Relaxed structures from a DFT study of the aqueous cleavage of the Ge-Ge bond of Ge(GeH3)(OH)2-GeH3 (a cluster model of germanium) by HF2⁻; 3 further explicit waters

They can include metastable forms and fragments. Learned potentials proposed many of the starting structures.

The reactants' complex (2 F, 3 Ge, 15 H and 5 O atoms, charge -1, singlet), relaxed in B3LYP-D4 in a continuum of water:
25
pbc="F F F"
O -1.217 -0.037 -1.185
Ge 0.505 0.369 -0.731
O 0.538 0.461 1.095
Ge 2.004 -1.43 -1.443
Ge 0.82 2.669 -1.477
F -1.866 -2.589 -0.772
F -0.946 -3.493 1.112
O -1.242 2.136 2.245
O -2.972 1.722 0.049
O 0.992 -2.018 2.136
H -1.441 -0.988 -1.029
H 0.694 -0.43 1.505
H 2.272 -1.303 -2.955
H 3.336 -1.305 -0.68
H 1.371 -2.802 -1.15
H 0.462 2.784 -2.97
H -0.081 3.609 -0.656
H 2.293 3.07 -1.277
H -0.557 1.524 1.866
H -0.827 3.011 2.233
H -2.44 1.946 0.844
H -2.4 1.077 -0.428
H -1.41 -3.04 0.162
H 1.822 -2.342 1.755
H 0.29 -2.601 1.75

The products' complex (2 F, 3 Ge, 15 H and 5 O atoms, charge -1, singlet), relaxed in B3LYP-D4 in a continuum of water:
25
pbc="F F F"
O 0.546 0.426 1.057
Ge 0.661 -1.341 0.91
O -0.36 -1.968 -0.408
Ge 2.931 -2.213 0.964
Ge 1.323 0.949 -2.488
F -0.238 -1.924 2.387
F -1.872 1.379 0.89
O -2.528 -0.271 2.887
O -1.211 3.484 -0.56
O -2.491 -0.371 -0.93
H 2.076 -0.237 -1.866
H -1.15 -1.394 -0.608
H 2.882 -3.641 0.408
H 3.388 -2.195 2.428
H 3.792 -1.294 0.091
H 1.555 2.21 -1.636
H -0.181 0.639 -2.549
H 1.85 1.201 -3.914
H -0.384 0.785 0.987
H -1.795 -0.909 2.823
H -2.333 0.376 2.168
H -0.377 3.225 -0.979
H -1.465 2.7 -0.011
H -2.301 0.344 -0.261
H -2.316 0.042 -1.789

An intermediate (2 F, 3 Ge, 15 H and 5 O atoms, charge -1, singlet), relaxed in B3LYP-D4 in a continuum of water:
25
pbc="F F F"
O -0.646 -0.513 0.531
Ge -0.756 1.185 -0.866
O 0.951 0.683 -1.338
Ge -0.923 2.716 1.029
Ge -2.541 0.025 -2.064
F -0.692 2.614 -2.149
F 1.116 -0.533 2.367
O 2.023 -2.779 1.464
O 0.214 -2.855 -0.583
O 2.645 1.017 0.867
H -0.421 -1.356 0.059
H 1.233 1.25 -2.075
H 0.265 3.696 0.98
H -0.927 1.978 2.379
H -2.231 3.522 0.891
H -2.084 -0.209 -3.519
H -2.898 -1.327 -1.419
H -3.793 0.923 -2.081
H 0.033 -0.457 1.279
H 1.692 -1.928 1.877
H 1.886 -3.463 2.136
H 0.687 -2.677 -1.41
H 0.922 -2.924 0.108
H 2.119 0.952 0.04
H 2.126 0.459 1.497

An intermediate (2 F, 3 Ge, 15 H and 5 O atoms, charge -1, singlet), relaxed in B3LYP-D4 in a continuum of water:
25
pbc="F F F"
O 0.464 1.297 -1.317
Ge 0.876 -0.129 0.057
O -0.363 -1.123 -0.885
Ge 3.197 -0.506 -0.597
Ge 0.124 1.244 1.935
F 0.978 -1.744 1.281
F 0.853 0.723 -3.599
O -1.522 -2.187 2.25
O -2.827 -0.641 0.12
O -2.224 1.977 -0.94
H 0.965 2.104 -1.12
H -0.264 -2.047 -0.605
H 4.084 -0.638 0.657
H 3.73 0.654 -1.462
H 3.297 -1.816 -1.406
H -1.382 1.067 2.199
H 0.399 2.731 1.63
H 0.899 0.851 3.209
H 0.69 0.975 -2.595
H -0.6 -2.053 1.931
H -2.065 -1.681 1.614
H -1.963 -0.842 -0.329
H -3.494 -1.137 -0.378
H -1.275 1.764 -1.1
H -2.579 1.154 -0.55
